Relaxed structures from a DFT study of SiH3(NiPr2) adsorbed on TiN(111), with a full layer of O in the places of the next N

They can include metastable forms and reference structures, such as a clean host or a free molecule. Learned potentials proposed many of the starting structures, and made any amorphous part.

A slab (C6H17N37O24SiTi48), relaxed in r2SCAN+rVV10 with the first 48 atoms held:
133
Lattice="10.3475 0 0 -5.1737 8.9612 0 0 0 30" pbc="T T F"
O 1.725 0 5
O 6.898 0 5
O -0.862 1.494 5
O 4.311 1.494 5
O 1.725 2.987 5
O 6.898 2.987 5
O -0.862 4.481 5
O 4.311 4.481 5
O -3.449 5.974 5
O 1.725 5.974 5
O -0.862 7.468 5
O 4.311 7.468 5
Ti 3.449 0 5.95
Ti 8.623 0 5.95
Ti 0.862 1.494 5.95
Ti 6.036 1.494 5.95
Ti -1.725 2.987 5.95
Ti 3.449 2.987 5.95
Ti 0.862 4.481 5.95
Ti 6.036 4.481 5.95
Ti -1.725 5.974 5.95
Ti 3.449 5.974 5.95
Ti -4.311 7.468 5.95
Ti 0.862 7.468 5.95
N 0 0 7.17
N 5.174 0 7.17
N 2.587 1.494 7.17
N 7.761 1.494 7.17
N 0 2.987 7.17
N 5.174 2.987 7.17
N -2.587 4.481 7.17
N 2.587 4.481 7.17
N 0 5.974 7.17
N 5.174 5.974 7.17
N -2.587 7.468 7.17
N 2.587 7.468 7.17
Ti 1.725 0 8.389
Ti 6.898 0 8.389
Ti -0.862 1.494 8.389
Ti 4.311 1.494 8.389
Ti 1.725 2.987 8.389
Ti 6.898 2.987 8.389
Ti -0.862 4.481 8.389
Ti 4.311 4.481 8.389
Ti -3.449 5.974 8.389
Ti 1.725 5.974 8.389
Ti -0.862 7.468 8.389
Ti 4.311 7.468 8.389
N 8.629 0.001 9.614
N 0.862 1.488 9.616
N 6.036 1.495 9.617
N -1.717 2.976 9.594
N 3.456 3 9.594
N 0.863 4.484 9.618
N 6.035 4.487 9.615
N -1.726 5.98 9.615
N 3.455 5.977 9.614
N -4.31 7.469 9.606
N 0.848 7.469 9.595
N -1.729 8.957 9.617
Ti 2.611 1.532 10.784
Ti 7.782 1.498 10.834
Ti -0.011 2.97 10.823
Ti 5.162 3.01 10.827
Ti -2.564 4.446 10.785
Ti 2.612 4.482 10.829
Ti -0.008 5.997 10.838
Ti 2.545 7.47 10.786
Ti -0.009 8.942 10.83
Ti 5.201 6.023 10.881
Ti -2.637 7.471 10.88
Ti -5.146 8.92 10.876
N 1.751 0.043 12.022
N -3.421 5.935 12.02
N 4.263 7.471 12.017
N -0.863 1.502 12.055
N 4.311 1.506 12.057
N 1.737 2.995 12.054
N 6.909 2.983 12.056
N -0.861 4.473 12.062
N 4.31 4.478 12.057
N 1.715 5.982 12.059
N -0.857 7.469 12.063
N 1.715 8.957 12.061
Ti 3.418 0.009 13.206
Ti 0.891 1.476 13.197
Ti 6.064 4.509 13.193
Ti -1.759 5.982 13.214
Ti 3.459 6.013 13.196
Ti 3.465 8.934 13.197
Ti 6.05 1.502 13.324
Ti 0.863 4.499 13.327
Ti -1.712 3.003 13.365
Ti 3.456 2.995 13.377
Ti 0.87 7.486 13.368
O 5.18 0.005 14.239
O 2.592 1.504 14.24
O 7.761 1.503 14.234
O -0.001 2.991 14.235
O 5.169 2.982 14.24
O -2.583 4.475 14.239
O 2.585 4.471 14.238
O 0.009 5.976 14.237
O 2.589 7.469 14.253
O -0.005 0.024 14.365
O 5.169 5.969 14.364
O -2.572 7.465 14.409
Ti 6.023 7.478 14.86
H 2.527 0.192 16.288
H 9.446 0.694 16.322
H 6.867 4.912 16.43
H 3.609 7.226 16.427
H 4.415 4.868 16.685
H 1.062 0.973 16.889
H -1.938 6.919 17.008
N 5.638 7.225 16.971
C 9.111 0.209 17.235
C 1.899 0.343 17.17
Si 5.696 5.406 17.173
C 4.182 7.668 17.249
H 8.032 0.358 17.29
C -3.668 7.969 17.797
H 2.511 0.9 17.883
C -2.392 7.15 17.974
H 9.559 0.701 18.101
H -2.542 6.225 18.53
H -1.675 7.754 18.532
H 5.845 5.104 18.619
H 3.622 6.013 18.59
C 3.655 7.101 18.567
H 2.632 7.454 18.702
H -4.122 8.138 18.779
H 4.242 7.451 19.419

A slab (C6H17N37O24SiTi48), relaxed in r2SCAN+rVV10 with the first 48 atoms held:
133
Lattice="10.3475 0 0 -5.1737 8.9612 0 0 0 30" pbc="T T F"
O 1.725 0 5
O 6.898 0 5
O -0.862 1.494 5
O 4.311 1.494 5
O 1.725 2.987 5
O 6.898 2.987 5
O -0.862 4.481 5
O 4.311 4.481 5
O -3.449 5.974 5
O 1.725 5.974 5
O -0.862 7.468 5
O 4.311 7.468 5
Ti 3.449 0 5.95
Ti 8.623 0 5.95
Ti 0.862 1.494 5.95
Ti 6.036 1.494 5.95
Ti -1.725 2.987 5.95
Ti 3.449 2.987 5.95
Ti 0.862 4.481 5.95
Ti 6.036 4.481 5.95
Ti -1.725 5.974 5.95
Ti 3.449 5.974 5.95
Ti -4.311 7.468 5.95
Ti 0.862 7.468 5.95
N 0 0 7.17
N 5.174 0 7.17
N 2.587 1.494 7.17
N 7.761 1.494 7.17
N 0 2.987 7.17
N 5.174 2.987 7.17
N -2.587 4.481 7.17
N 2.587 4.481 7.17
N 0 5.974 7.17
N 5.174 5.974 7.17
N -2.587 7.468 7.17
N 2.587 7.468 7.17
Ti 1.725 0 8.389
Ti 6.898 0 8.389
Ti -0.862 1.494 8.389
Ti 4.311 1.494 8.389
Ti 1.725 2.987 8.389
Ti 6.898 2.987 8.389
Ti -0.862 4.481 8.389
Ti 4.311 4.481 8.389
Ti -3.449 5.974 8.389
Ti 1.725 5.974 8.389
Ti -0.862 7.468 8.389
Ti 4.311 7.468 8.389
N 3.45 0.002 9.609
N 8.624 0.002 9.61
N 0.863 1.495 9.61
N 6.037 1.495 9.61
N -1.724 2.988 9.609
N 3.45 2.988 9.61
N 0.864 4.481 9.609
N 6.036 4.482 9.609
N -1.723 5.976 9.609
N 3.45 5.976 9.61
N -4.311 7.469 9.609
N 0.864 7.469 9.609
Ti 0.001 0.002 10.822
Ti 5.175 0.001 10.821
Ti 2.589 1.495 10.821
Ti 7.762 1.496 10.821
Ti 0.001 2.99 10.822
Ti 5.175 2.99 10.822
Ti -2.586 4.482 10.819
Ti 2.589 4.482 10.82
Ti 0.003 5.976 10.819
Ti 5.176 5.976 10.822
Ti -2.586 7.47 10.82
Ti 2.589 7.47 10.82
N 1.727 0.003 12.06
N 6.9 0.002 12.06
N -0.86 1.495 12.06
N 4.313 1.496 12.06
N 1.727 2.989 12.06
N 6.9 2.988 12.059
N -0.859 4.481 12.056
N 4.312 4.482 12.059
N -3.449 5.977 12.056
N 1.727 5.976 12.059
N -0.859 7.473 12.056
N 4.312 7.471 12.059
Ti 3.456 0.013 13.302
Ti 8.632 0.012 13.305
Ti 0.87 1.505 13.304
Ti 6.043 1.508 13.304
Ti -1.718 3 13.299
Ti 3.458 3.001 13.305
Ti 0.869 4.494 13.303
Ti 6.047 4.493 13.296
Ti -1.717 5.986 13.278
Ti 3.458 5.987 13.299
Ti -4.3 7.479 13.299
Ti 0.87 7.48 13.304
O 0.001 -0.001 14.233
O 5.175 0 14.232
O 2.588 1.494 14.233
O 7.762 1.495 14.232
O 0.001 2.988 14.231
O 5.174 2.989 14.232
O -2.584 4.482 14.231
O 2.587 4.482 14.234
O 0.002 5.976 14.224
O 5.175 5.975 14.232
O -2.583 7.467 14.232
O 2.587 7.468 14.234
H -1.032 4.589 16.324
H -1.06 7.315 16.348
H -2.703 5.946 16.401
H 5.509 4.706 16.551
H 5.52 7.211 16.58
H 0.606 4.702 16.962
H 0.583 7.209 16.976
C -0.45 4.677 17.242
H 6.845 3.787 17.268
C -3.249 5.943 17.348
C -0.472 7.218 17.262
H -3.47 8.099 17.297
C 6.231 4.684 17.37
C -4.098 7.212 17.394
H -0.63 3.785 17.845
H -0.659 8.095 17.883
C -0.83 5.94 18.019
H 5.666 4.612 18.304
H 5.702 7.279 18.337
N -2.243 5.931 18.419
H -0.25 5.939 18.951
Si -2.624 5.62 20.071
H 6.319 6.008 20.341
H 7.883 4.189 20.463
H -1.699 6.413 20.918

A slab (C6H17N37O24SiTi48), relaxed in r2SCAN+rVV10 with the first 48 atoms held:
133
Lattice="10.3475 0 0 -5.1737 8.9612 0 0 0 30" pbc="T T F"
O 1.725 0 5
O 6.898 0 5
O -0.862 1.494 5
O 4.311 1.494 5
O 1.725 2.987 5
O 6.898 2.987 5
O -0.862 4.481 5
O 4.311 4.481 5
O -3.449 5.974 5
O 1.725 5.974 5
O -0.862 7.468 5
O 4.311 7.468 5
Ti 3.449 0 5.95
Ti 8.623 0 5.95
Ti 0.862 1.494 5.95
Ti 6.036 1.494 5.95
Ti -1.725 2.987 5.95
Ti 3.449 2.987 5.95
Ti 0.862 4.481 5.95
Ti 6.036 4.481 5.95
Ti -1.725 5.974 5.95
Ti 3.449 5.974 5.95
Ti -4.311 7.468 5.95
Ti 0.862 7.468 5.95
N 0 0 7.17
N 5.174 0 7.17
N 2.587 1.494 7.17
N 7.761 1.494 7.17
N 0 2.987 7.17
N 5.174 2.987 7.17
N -2.587 4.481 7.17
N 2.587 4.481 7.17
N 0 5.974 7.17
N 5.174 5.974 7.17
N -2.587 7.468 7.17
N 2.587 7.468 7.17
Ti 1.725 0 8.389
Ti 6.898 0 8.389
Ti -0.862 1.494 8.389
Ti 4.311 1.494 8.389
Ti 1.725 2.987 8.389
Ti 6.898 2.987 8.389
Ti -0.862 4.481 8.389
Ti 4.311 4.481 8.389
Ti -3.449 5.974 8.389
Ti 1.725 5.974 8.389
Ti -0.862 7.468 8.389
Ti 4.311 7.468 8.389
N 8.628 0.001 9.614
N 0.861 1.488 9.616
N 6.038 1.495 9.618
N -1.717 2.976 9.595
N 3.457 3.001 9.594
N 0.863 4.483 9.618
N 6.036 4.487 9.615
N -1.726 5.979 9.615
N 3.455 5.976 9.615
N -4.311 7.469 9.606
N 0.849 7.468 9.595
N -1.729 8.958 9.616
Ti 2.609 1.534 10.781
Ti 7.785 1.496 10.836
Ti -0.012 2.97 10.827
Ti 5.162 3.011 10.828
Ti -2.564 4.445 10.786
Ti 2.612 4.482 10.831
Ti -0.009 5.996 10.838
Ti 2.545 7.469 10.786
Ti -0.01 8.942 10.826
Ti 5.202 6.022 10.883
Ti -2.638 7.471 10.877
Ti -5.146 8.918 10.878
N 1.751 0.047 12.016
N -3.421 5.931 12.017
N 4.263 7.472 12.019
N -0.864 1.499 12.059
N 4.311 1.506 12.054
N 1.736 2.994 12.055
N 6.909 2.983 12.059
N -0.862 4.472 12.063
N 4.312 4.479 12.06
N 1.717 5.982 12.06
N -0.858 7.47 12.059
N 1.715 8.958 12.061
Ti 3.414 0.011 13.2
Ti 0.889 1.474 13.194
Ti 6.062 4.514 13.202
Ti -1.761 5.981 13.204
Ti 3.466 6.014 13.197
Ti 3.467 8.933 13.205
Ti 6.05 1.501 13.328
Ti 0.862 4.498 13.325
Ti -1.713 3.003 13.367
Ti 3.456 3 13.374
Ti 0.87 7.483 13.368
O 5.176 0.001 14.235
O 2.597 1.502 14.233
O 7.76 1.5 14.236
O 0 2.99 14.24
O 5.168 2.977 14.236
O 2.585 4.471 14.24
O 7.761 4.476 14.244
O 0.004 5.978 14.24
O 2.582 7.468 14.242
O 10.345 0.003 14.387
O 5.186 5.967 14.387
O -2.6 7.48 14.376
Ti 6.027 7.473 14.926
H -3.161 5.597 16.203
H 3.87 6.218 16.246
H 1.681 1.248 16.321
H 3.341 7.837 16.727
H -2.25 8.03 16.77
H 9.618 1.009 16.881
H -1.571 5.793 16.88
C -2.63 5.948 17.091
C 3.729 6.885 17.095
N -4.298 7.843 17.115
Si 0.666 0.687 17.227
C -2.864 7.417 17.437
H 2.958 6.44 17.726
H -2.912 5.29 17.915
C 5.002 7.069 17.906
H 5.446 6.088 18.087
H 0.938 1.135 18.614
H -1.338 7.452 18.919
C -2.404 7.682 18.866
H 4.052 8.608 19.113
H -2.536 8.72 19.172
C 4.655 7.707 19.252
H -2.914 7.032 19.579
H 4.047 7 19.818
H 5.525 7.964 19.851

A slab (C6H17N37O24SiTi48), relaxed in r2SCAN+rVV10 with the first 48 atoms held:
133
Lattice="10.3475 0 0 -5.1737 8.9612 0 0 0 30" pbc="T T F"
O 1.725 0 5
O 6.898 0 5
O -0.862 1.494 5
O 4.311 1.494 5
O 1.725 2.987 5
O 6.898 2.987 5
O -0.862 4.481 5
O 4.311 4.481 5
O -3.449 5.974 5
O 1.725 5.974 5
O -0.862 7.468 5
O 4.311 7.468 5
Ti 3.449 0 5.95
Ti 8.623 0 5.95
Ti 0.862 1.494 5.95
Ti 6.036 1.494 5.95
Ti -1.725 2.987 5.95
Ti 3.449 2.987 5.95
Ti 0.862 4.481 5.95
Ti 6.036 4.481 5.95
Ti -1.725 5.974 5.95
Ti 3.449 5.974 5.95
Ti -4.311 7.468 5.95
Ti 0.862 7.468 5.95
N 0 0 7.17
N 5.174 0 7.17
N 2.587 1.494 7.17
N 7.761 1.494 7.17
N 0 2.987 7.17
N 5.174 2.987 7.17
N -2.587 4.481 7.17
N 2.587 4.481 7.17
N 0 5.974 7.17
N 5.174 5.974 7.17
N -2.587 7.468 7.17
N 2.587 7.468 7.17
Ti 1.725 0 8.389
Ti 6.898 0 8.389
Ti -0.862 1.494 8.389
Ti 4.311 1.494 8.389
Ti 1.725 2.987 8.389
Ti 6.898 2.987 8.389
Ti -0.862 4.481 8.389
Ti 4.311 4.481 8.389
Ti -3.449 5.974 8.389
Ti 1.725 5.974 8.389
Ti -0.862 7.468 8.389
Ti 4.311 7.468 8.389
N 8.621 -0.001 9.611
N 0.869 1.494 9.611
N 6.038 1.494 9.613
N -1.725 2.987 9.61
N 3.452 2.989 9.611
N 0.864 4.48 9.613
N 6.034 4.487 9.612
N -1.726 5.976 9.614
N 3.446 5.975 9.616
N -4.311 7.469 9.611
N 0.86 7.461 9.612
N -1.721 8.96 9.612
Ti 10.341 0.006 10.831
Ti 2.601 1.494 10.837
Ti 7.767 1.494 10.824
Ti -0.005 2.982 10.828
Ti 5.181 2.989 10.83
Ti 2.583 4.476 10.828
Ti 7.757 4.474 10.831
Ti -0.003 5.964 10.838
Ti 5.169 5.985 10.837
Ti -2.588 7.47 10.826
Ti 2.58 7.477 10.84
Ti 0.012 8.958 10.834
N 6.9 -0.001 12.066
N 4.297 1.495 12.055
N 9.479 1.493 12.058
N 1.725 2.993 12.063
N 6.898 2.989 12.06
N -0.854 4.494 12.051
N 4.31 4.478 12.07
N -3.445 5.971 12.068
N 1.729 5.977 12.072
N -0.86 7.471 12.07
N 4.317 7.457 12.058
N -3.446 8.952 12.06
Ti 0.867 1.498 13.25
Ti 5.963 1.49 13.201
Ti -1.683 3.055 13.199
Ti 3.485 8.899 13.219
Ti 3.451 0.003 13.31
Ti 3.455 2.997 13.317
Ti 0.873 4.486 13.294
Ti 6.044 4.487 13.31
Ti -1.724 5.987 13.299
Ti 3.449 5.975 13.309
Ti -4.304 7.477 13.304
Ti 0.865 7.471 13.321
O -0.002 0.006 14.249
O 2.586 1.494 14.248
O 5.182 0.003 14.261
O -0.012 2.962 14.295
O 5.183 2.981 14.253
O 2.584 4.471 14.263
O 7.763 4.464 14.262
O -0.004 5.967 14.257
O 5.178 5.972 14.254
O -2.589 7.467 14.261
O 2.586 7.475 14.267
O 7.77 1.513 14.467
H -0.543 2.326 15.917
Si 7.569 1.717 16.071
H 1.466 1.32 16.223
H 4.492 8.943 16.34
H 6.799 2.921 16.389
H -1.495 4.671 16.438
H 0.246 4.401 16.501
H 7.077 0.492 16.722
N -1.073 1.99 16.758
C 9.949 0.664 17.144
C 1.112 0.813 17.12
C -0.664 4.417 17.1
H -3.616 8.778 17.111
C -0.904 3.093 17.802
H -0.57 5.207 17.847
H 1.487 1.34 18.001
H 7.43 3.704 18.338
H -0.004 2.811 18.35
C 9.457 0.119 18.471
H 3.202 8.944 18.501
H 4.741 8.1 18.611
C 8.275 3.176 18.777
H 7.937 2.199 19.124
H 9.764 0.746 19.31
H -1.75 3.742 19.652

A slab (C6H17N37O24SiTi48), relaxed in rev-vdW-DF2 with the first 48 atoms held:
133
Lattice="10.362 0 0 -5.181 8.9737 0 0 0 30.042" pbc="T T F"
O 1.727 0 5.007
O 6.908 0 5.007
O -0.863 1.496 5.007
O 4.317 1.496 5.007
O 1.727 2.991 5.007
O 6.908 2.991 5.007
O -0.863 4.487 5.007
O 4.317 4.487 5.007
O -3.454 5.982 5.007
O 1.727 5.982 5.007
O -0.863 7.479 5.007
O 4.317 7.479 5.007
Ti 3.454 0 5.958
Ti 8.635 0 5.958
Ti 0.863 1.496 5.958
Ti 6.045 1.496 5.958
Ti -1.727 2.991 5.958
Ti 3.454 2.991 5.958
Ti 0.863 4.487 5.958
Ti 6.045 4.487 5.958
Ti -1.727 5.982 5.958
Ti 3.454 5.982 5.958
Ti -4.317 7.479 5.958
Ti 0.863 7.479 5.958
N 0 0 7.18
N 5.181 0 7.18
N 2.591 1.496 7.18
N 7.772 1.496 7.18
N 0 2.991 7.18
N 5.181 2.991 7.18
N -2.591 4.487 7.18
N 2.591 4.487 7.18
N 0 5.982 7.18
N 5.181 5.982 7.18
N -2.591 7.479 7.18
N 2.591 7.479 7.18
Ti 1.727 0 8.401
Ti 6.908 0 8.401
Ti -0.863 1.496 8.401
Ti 4.317 1.496 8.401
Ti 1.727 2.991 8.401
Ti 6.908 2.991 8.401
Ti -0.863 4.487 8.401
Ti 4.317 4.487 8.401
Ti -3.454 5.982 8.401
Ti 1.727 5.982 8.401
Ti -0.863 7.479 8.401
Ti 4.317 7.479 8.401
N 8.641 0.001 9.627
N 0.863 1.49 9.629
N 6.045 1.497 9.63
N -1.719 2.981 9.608
N 3.461 3.005 9.608
N 0.864 4.49 9.63
N 6.044 4.494 9.627
N -1.729 5.989 9.628
N 3.46 5.986 9.627
N -4.316 7.48 9.62
N 0.849 7.479 9.608
N -1.731 8.97 9.629
Ti 2.613 1.532 10.8
Ti 7.791 1.501 10.848
Ti -0.009 2.977 10.839
Ti 5.171 3.011 10.842
Ti -2.569 4.455 10.801
Ti 2.613 4.488 10.843
Ti 2.551 7.48 10.802
Ti -0.008 8.957 10.845
Ti -0.007 6.004 10.852
Ti 5.206 6.028 10.892
Ti -2.636 7.481 10.891
Ti -5.155 8.936 10.887
N 1.751 0.039 12.039
N -3.428 5.948 12.037
N 4.274 7.481 12.035
N -0.864 1.503 12.07
N 4.317 1.508 12.072
N 1.738 2.999 12.07
N 6.918 2.988 12.071
N -0.862 4.481 12.077
N 4.316 4.485 12.071
N 1.718 5.99 12.074
N -0.858 7.48 12.077
N 1.718 8.971 12.076
Ti 3.423 0.012 13.223
Ti 0.894 1.479 13.216
Ti 6.075 4.513 13.21
Ti -1.761 5.987 13.231
Ti 3.461 6.023 13.214
Ti 3.467 8.946 13.214
Ti 6.057 1.504 13.343
Ti 0.865 4.504 13.347
Ti -1.715 3.003 13.378
Ti 3.462 3.001 13.387
Ti 0.869 7.495 13.382
O 5.186 0.004 14.267
O 2.595 1.505 14.265
O 7.773 1.504 14.261
O -0.001 2.994 14.262
O 5.177 2.988 14.267
O -2.588 4.483 14.264
O 2.59 4.48 14.265
O 0.007 5.985 14.265
O 2.594 7.479 14.279
O -0.006 0.025 14.391
O 5.177 5.976 14.391
O -2.575 7.478 14.435
Ti 6.032 7.489 14.897
H 2.501 0.26 16.329
H 9.464 0.69 16.365
H 6.903 4.916 16.45
H 3.625 7.213 16.511
H 4.439 4.877 16.746
H 1.055 1.016 17.033
H -1.899 6.964 16.994
N 5.671 7.244 17.026
Si 5.738 5.407 17.22
C 9.12 0.207 17.285
H 8.028 0.338 17.32
C 1.911 0.372 17.252
C 4.211 7.678 17.324
C -3.635 7.983 17.848
H 2.557 0.906 17.965
C -2.343 7.171 17.98
H 9.546 0.723 18.159
H -2.473 6.225 18.522
H -1.616 7.772 18.545
H 5.914 5.101 18.672
H 3.7 6.028 18.709
C 3.705 7.124 18.661
H 2.667 7.457 18.799
H -4.071 8.122 18.853
H 4.293 7.509 19.508

A slab (C6H17N37O24SiTi48), relaxed in vdW-DF2 with the first 48 atoms held:
133
Lattice="10.6041 0 0 -5.3021 9.1834 0 0 0 30.744" pbc="T T F"
O 1.768 0 5.124
O 7.069 0 5.124
O -0.883 1.531 5.124
O 4.418 1.531 5.124
O 1.768 3.061 5.124
O 7.069 3.061 5.124
O -0.883 4.592 5.124
O 4.418 4.592 5.124
O -3.535 6.122 5.124
O 1.768 6.122 5.124
O -0.883 7.653 5.124
O 4.418 7.653 5.124
Ti 3.534 0 6.098
Ti 8.837 0 6.098
Ti 0.883 1.531 6.098
Ti 6.186 1.531 6.098
Ti -1.768 3.061 6.098
Ti 3.534 3.061 6.098
Ti 0.883 4.592 6.098
Ti 6.186 4.592 6.098
Ti -1.768 6.122 6.098
Ti 3.534 6.122 6.098
Ti -4.418 7.653 6.098
Ti 0.883 7.653 6.098
N 0 0 7.348
N 5.302 0 7.348
N 2.651 1.531 7.348
N 7.953 1.531 7.348
N 0 3.061 7.348
N 5.302 3.061 7.348
N -2.651 4.592 7.348
N 2.651 4.592 7.348
N 0 6.122 7.348
N 5.302 6.122 7.348
N -2.651 7.653 7.348
N 2.651 7.653 7.348
Ti 1.768 0 8.597
Ti 7.069 0 8.597
Ti -0.883 1.531 8.597
Ti 4.418 1.531 8.597
Ti 1.768 3.061 8.597
Ti 7.069 3.061 8.597
Ti -0.883 4.592 8.597
Ti 4.418 4.592 8.597
Ti -3.535 6.122 8.597
Ti 1.768 6.122 8.597
Ti -0.883 7.653 8.597
Ti 4.418 7.653 8.597
N -1.76 3.051 9.825
N 3.542 3.074 9.825
N -4.417 7.654 9.838
N 0.87 7.654 9.826
N 8.84 0.001 9.851
N 0.883 1.528 9.852
N 6.186 1.531 9.857
N 0.884 4.594 9.858
N 6.186 4.595 9.852
N -1.768 6.126 9.852
N 3.537 6.124 9.851
N -1.769 9.181 9.853
Ti 7.982 1.546 11.101
Ti 2.683 1.582 11.059
Ti -0.022 3.041 11.093
Ti 5.278 3.083 11.094
Ti -2.622 4.545 11.058
Ti 2.683 4.581 11.096
Ti -0.004 6.157 11.107
Ti 2.595 7.653 11.058
Ti -5.265 9.127 11.15
Ti -0.006 9.153 11.1
Ti 5.338 6.187 11.154
Ti -2.719 7.655 11.155
N 1.799 0.052 12.304
N 1.782 3.066 12.35
N 7.083 3.059 12.349
N -3.502 6.074 12.302
N 4.36 7.655 12.299
N -0.885 1.538 12.351
N 4.415 1.544 12.352
N -0.887 4.581 12.357
N 4.417 4.589 12.352
N 1.759 6.135 12.354
N -0.878 7.654 12.359
N 1.758 9.173 12.357
Ti 3.495 -0.001 13.518
Ti 0.908 1.5 13.51
Ti 6.211 4.629 13.503
Ti -1.809 6.136 13.526
Ti 3.555 6.162 13.51
Ti 3.56 9.154 13.506
Ti 6.198 1.539 13.616
Ti 0.886 4.607 13.618
Ti -1.756 3.075 13.781
Ti 3.539 3.064 13.788
Ti 0.894 7.668 13.788
O 2.659 1.545 14.585
O 7.959 1.551 14.575
O -0.012 3.066 14.577
O 5.288 3.057 14.58
O 2.656 4.575 14.579
O 7.958 4.581 14.582
O 0.016 6.135 14.578
O 2.648 7.653 14.598
O 0.014 9.178 14.582
O 0.007 0 14.705
O 5.312 6.138 14.705
O -2.663 7.653 14.752
Ti 6.172 7.662 15.259
H 2.438 0.358 16.726
H 9.625 0.558 16.737
H 7.172 5.117 16.904
H 3.779 7.261 16.995
H 4.743 4.967 17.217
H -1.92 7.28 17.413
N 5.847 7.405 17.45
H 0.992 1.032 17.478
C 9.292 0.101 17.663
H 8.202 0.177 17.682
C 1.878 0.434 17.66
Si 6.005 5.56 17.676
C 4.342 7.788 17.77
C -3.709 8.224 18.266
H 2.514 0.986 18.358
C -2.359 7.481 18.394
H 9.68 0.669 18.512
H -1.665 8.127 18.936
H -2.431 6.547 18.951
H 6.205 5.279 19.116
H 3.925 6.181 19.241
C 3.881 7.266 19.151
H 2.84 7.558 19.294
H -4.136 8.344 19.266
H 4.464 7.706 19.963

A slab (C6H17N37O24SiTi48), relaxed in rev-vdW-DF2 with the first 48 atoms held:
133
Lattice="10.362 0 0 -5.181 8.9737 0 0 0 30.042" pbc="T T F"
O 1.727 0 5.007
O 6.908 0 5.007
O -0.863 1.496 5.007
O 4.317 1.496 5.007
O 1.727 2.991 5.007
O 6.908 2.991 5.007
O -0.863 4.487 5.007
O 4.317 4.487 5.007
O -3.454 5.982 5.007
O 1.727 5.982 5.007
O -0.863 7.479 5.007
O 4.317 7.479 5.007
Ti 3.454 0 5.958
Ti 8.635 0 5.958
Ti 0.863 1.496 5.958
Ti 6.045 1.496 5.958
Ti -1.727 2.991 5.958
Ti 3.454 2.991 5.958
Ti 0.863 4.487 5.958
Ti 6.045 4.487 5.958
Ti -1.727 5.982 5.958
Ti 3.454 5.982 5.958
Ti -4.317 7.479 5.958
Ti 0.863 7.479 5.958
N 0 0 7.18
N 5.181 0 7.18
N 2.591 1.496 7.18
N 7.772 1.496 7.18
N 0 2.991 7.18
N 5.181 2.991 7.18
N -2.591 4.487 7.18
N 2.591 4.487 7.18
N 0 5.982 7.18
N 5.181 5.982 7.18
N -2.591 7.479 7.18
N 2.591 7.479 7.18
Ti 1.727 0 8.401
Ti 6.908 0 8.401
Ti -0.863 1.496 8.401
Ti 4.317 1.496 8.401
Ti 1.727 2.991 8.401
Ti 6.908 2.991 8.401
Ti -0.863 4.487 8.401
Ti 4.317 4.487 8.401
Ti -3.454 5.982 8.401
Ti 1.727 5.982 8.401
Ti -0.863 7.479 8.401
Ti 4.317 7.479 8.401
N 3.457 0 9.626
N 8.634 0 9.624
N 0.869 1.496 9.625
N 6.047 1.496 9.626
N -1.727 2.991 9.623
N 3.456 2.993 9.624
N 0.864 4.486 9.626
N 6.042 4.493 9.625
N -1.729 5.985 9.627
N 3.451 5.984 9.629
N -4.317 7.481 9.625
N 0.861 7.473 9.625
Ti -0.005 0.008 10.848
Ti 7.777 1.497 10.842
Ti -0.004 2.987 10.845
Ti 5.188 2.994 10.843
Ti 2.587 4.484 10.843
Ti 7.768 4.482 10.845
Ti -2.591 7.481 10.843
Ti 0.011 8.971 10.848
Ti 2.602 1.497 10.852
Ti -0.003 5.974 10.852
Ti 5.177 5.993 10.851
Ti 2.583 7.487 10.854
N 6.91 0 12.081
N 4.304 1.496 12.069
N 9.493 1.495 12.074
N 1.727 2.997 12.078
N 6.906 2.993 12.073
N -0.856 4.5 12.065
N 4.315 4.485 12.083
N -3.451 5.981 12.081
N 1.731 5.986 12.085
N -0.862 7.482 12.084
N 4.323 7.468 12.074
N -3.451 8.966 12.078
Ti 5.973 1.494 13.22
Ti -1.689 3.057 13.216
Ti 3.489 8.912 13.239
Ti 3.454 0.003 13.33
Ti 0.866 1.499 13.271
Ti 3.457 3.001 13.33
Ti 0.873 4.493 13.311
Ti 6.052 4.491 13.322
Ti -1.727 5.993 13.312
Ti 3.453 5.984 13.328
Ti -4.31 7.486 13.323
Ti 0.865 7.482 13.332
O 5.19 0.006 14.289
O 10.358 0.002 14.279
O 2.589 1.497 14.273
O -0.016 2.981 14.329
O 5.186 2.986 14.275
O 2.587 4.478 14.289
O 7.771 4.468 14.286
O -0.003 5.976 14.283
O 5.184 5.978 14.279
O -2.592 7.476 14.289
O 2.589 7.485 14.29
O 7.79 1.514 14.492
H -0.621 2.593 15.956
Si 7.587 1.668 16.115
H 9.995 0.286 16.338
H 1.53 1.973 16.329
H 6.647 2.752 16.448
H -0.226 4.787 16.537
H -2 4.814 16.574
H 7.284 0.366 16.749
N -1.11 2.188 16.811
H 1.855 0.471 17.188
C -0.227 0.98 17.182
C 1.243 1.384 17.21
C -1.101 4.659 17.189
C -1.117 3.297 17.869
H -1.071 5.444 17.958
H 1.505 1.943 18.121
H -0.17 3.161 18.411
H 7.147 3.533 18.434
C 9.714 0.3 18.477
H 3.479 8.968 18.479
H 5.139 8.363 18.585
C 8.091 3.174 18.864
H 7.945 2.15 19.232
H -0.453 0.931 19.357
H -2.046 3.808 19.734
